Relaxed point defects in PaGe2 (Cmcm)

Each is one defect in a periodic cell, named by the atoms that it adds and removes. Nearby atoms may have rearranged, and its site needn't be the most stable one. Unless it was free, the lattice is the bulk crystal's, which may come from another functional.

One Pa vacancy (Ge36Pa17), relaxed in r2SCAN:
53
Lattice="-6.0188 -8.0534 0 0 -16.1068 0 0 0 11.88" pbc="T T T"
Ge -4.034 -20.168 0.99
Ge -2.012 -16.92 0.99
Pa -4.025 -14.355 0.99
Ge -1.985 -12.115 0.99
Ge -4.007 -8.866 0.99
Ge 0 -8.91 0.99
Pa -1.994 -6.301 0.99
Ge 0 -3.987 0.99
Ge -1.927 -15.272 2.94
Ge 0 -12.124 2.949
Ge -4.092 -7.219 2.94
Pa -4.033 -17.863 2.954
Ge -4.037 -12.071 2.981
Pa -1.986 -9.81 2.954
Ge 0 -7.178 2.954
Ge -1.982 -4.018 2.981
Pa 0 -1.689 2.98
Ge -2.033 -16.949 4.941
Pa -4.005 -14.376 4.928
Pa 0 -14.377 4.933
Ge -3.985 -8.895 4.941
Ge 0 -8.909 4.949
Pa -2.014 -6.323 4.928
Ge 0 -4.015 4.909
Ge -3.999 -20.131 4.963
Ge -2.02 -12.078 4.963
Pa -4.034 -17.839 6.93
Ge -2.004 -15.256 6.93
Ge -3.976 -12.09 6.93
Ge 0 -12.092 6.93
Pa -1.985 -9.785 6.93
Ge -4.015 -7.203 6.93
Ge 0 -7.149 6.93
Ge -2.042 -4.036 6.93
Pa 0 -1.754 6.93
Ge -3.999 -20.131 8.897
Ge -2.033 -16.949 8.919
Pa -4.005 -14.376 8.932
Pa 0 -14.377 8.927
Ge -2.02 -12.078 8.897
Ge -3.985 -8.895 8.919
Ge 0 -8.909 8.911
Pa -2.014 -6.323 8.932
Ge 0 -4.015 8.951
Pa -4.033 -17.863 10.906
Ge -1.927 -15.272 10.92
Ge -4.037 -12.071 10.879
Ge 0 -12.124 10.911
Pa -1.986 -9.81 10.906
Ge -4.092 -7.219 10.92
Ge 0 -7.178 10.906
Ge -1.982 -4.018 10.879
Pa 0 -1.689 10.88

One Ge vacancy (Ge35Pa18), relaxed in r2SCAN:
53
Lattice="-6.0188 -8.0534 0 0 -16.1068 0 0 0 11.88" pbc="T T T"
Ge -4.019 -20.131 0.99
Ge -2.052 -16.974 0.99
Pa -4.046 -14.392 0.99
Pa 0 -14.4 0.99
Ge -2 -12.077 0.99
Ge -3.967 -8.921 0.99
Pa -1.973 -6.339 0.99
Ge 0 -4.031 0.99
Ge 0 -12.068 2.945
Ge 0 -7.444 2.898
Pa -4.002 -17.847 2.999
Ge -2.019 -15.234 2.97
Ge -4.019 -12.086 2.968
Pa -2.017 -9.794 2.999
Ge -3.999 -7.181 2.97
Ge -2 -4.033 2.968
Pa 0 -1.719 2.953
Ge -2.003 -16.971 4.946
Pa -4.034 -14.383 4.934
Pa 0 -14.366 4.942
Ge -4.016 -8.918 4.946
Pa -1.985 -6.329 4.934
Ge -3.995 -20.138 4.952
Ge -2.024 -12.085 4.952
Ge 0 -8.917 4.969
Ge 0 -4.016 4.953
Pa -3.995 -17.843 6.93
Ge -2.017 -15.206 6.93
Ge -4.025 -12.086 6.93
Ge 0 -12.082 6.93
Pa -2.024 -9.79 6.93
Ge -4.002 -7.152 6.93
Ge 0 -7.194 6.93
Ge -1.993 -4.033 6.93
Pa 0 -1.711 6.93
Ge -3.995 -20.138 8.908
Ge -2.003 -16.971 8.914
Pa -4.034 -14.383 8.926
Pa 0 -14.366 8.918
Ge -2.024 -12.085 8.908
Ge -4.016 -8.918 8.914
Ge 0 -8.917 8.891
Pa -1.985 -6.329 8.926
Ge 0 -4.016 8.907
Pa -4.002 -17.847 10.861
Ge -2.019 -15.234 10.89
Ge -4.019 -12.086 10.892
Ge 0 -12.068 10.915
Pa -2.017 -9.794 10.861
Ge -3.999 -7.181 10.89
Ge -2 -4.033 10.892
Pa 0 -1.719 10.907
Ge 0 -7.444 10.962
